Relaxed crystal structures

NaGdW2O8 (I-4), relaxed in r2SCAN:
{"group": "I-4", "cell": {"a": 5.237, "c": 11.289}, "sites": [["Na", "2a", 0, 0, 0], ["Gd", "2c", 0, 0.5, 0.25], ["W", "2b", 0, 0, 0.5], ["W", "2d", 0, 0.5, 0.75], ["O", "8g", 0.1483, 0.2405, 0.4109], ["O", "8g", 0.1613, 0.7412, 0.8335]]}

PbW2O7 (I4/mmm), relaxed in r2SCAN:
{"group": "I4/mmm", "cell": {"a": 3.836, "c": 17.475}, "sites": [["Pb", "2b", 0, 0, 0.5], ["W", "4e", 0, 0, 0.1312], ["O", "2a", 0, 0, 0], ["O", "4e", 0, 0, 0.2278], ["O", "8g", 0, 0.5, 0.1147]]}

Ag3W4O13 (I4/mmm), relaxed in r2SCAN:
{"group": "I4/mmm", "cell": {"a": 3.836, "c": 33.587}, "sites": [["Ag", "2b", 0, 0, 0.5], ["Ag", "4e", 0, 0, 0.3751], ["W", "4e", 0, 0, 0.0601], ["W", "4e", 0, 0, 0.1879], ["O", "2a", 0, 0, 0], ["O", "4e", 0, 0, 0.1141], ["O", "4e", 0, 0, 0.2378], ["O", "8g", 0, 0.5, 0.0572], ["O", "8g", 0, 0.5, 0.1772]]}

Na2W2Mo2O13 (Fmm2), relaxed in r2SCAN:
{"group": "Fmm2", "cell": {"a": 32.221, "b": 5.457, "c": 5.468}, "sites": [["Na", "8d", 0.1226, 0, 0.515], ["W", "8d", 0.0586, 0, 0.0174], ["Mo", "8d", 0.1855, 0, 0.0135], ["O", "4a", 0, 0, -0.0337], ["O", "8d", 0.1151, 0, -0.0313], ["O", "8d", 0.2371, 0, -0.012], ["O", "16e", 0.0586, 0.2498, 0.2316], ["O", "16e", 0.1754, 0.252, 0.2236]]}

Na3W2Mo2O13 (I4/mmm), relaxed in r2SCAN:
{"group": "I4/mmm", "cell": {"a": 3.823, "c": 32.949}, "sites": [["Na", "2b", 0, 0, 0.5], ["Na", "4e", 0, 0, 0.3744], ["Mo", "4e", 0, 0, 0.0602], ["W", "4e", 0, 0, 0.1865], ["O", "2a", 0, 0, 0], ["O", "4e", 0, 0, 0.1148], ["O", "4e", 0, 0, 0.2375], ["O", "8g", 0, 0.5, 0.0571], ["O", "8g", 0, 0.5, 0.1752]]}

ZrW2O8 (P-3m1), relaxed in r2SCAN:
{"group": "P-3m1", "cell": {"a": 5.892, "c": 6.13}, "sites": [["Zr", "1a", 0, 0, 0], ["W", "2d", "1/3", "2/3", 0.2904], ["O", "2d", "1/3", "2/3", 0.5712], ["O", "6i", 0.1674, 0.8326, 0.1933]]}

NaW2O6 (P4/mmm), relaxed in HSE06:
{"group": "P4/mmm", "cell": {"a": 3.82, "c": 7.646}, "sites": [["Na", "1a", 0, 0, 0], ["W", "2h", 0.5, 0.5, 0.2547], ["O", "1c", 0.5, 0.5, 0], ["O", "1d", 0.5, 0.5, 0.5], ["O", "4i", 0, 0.5, 0.2462]]}
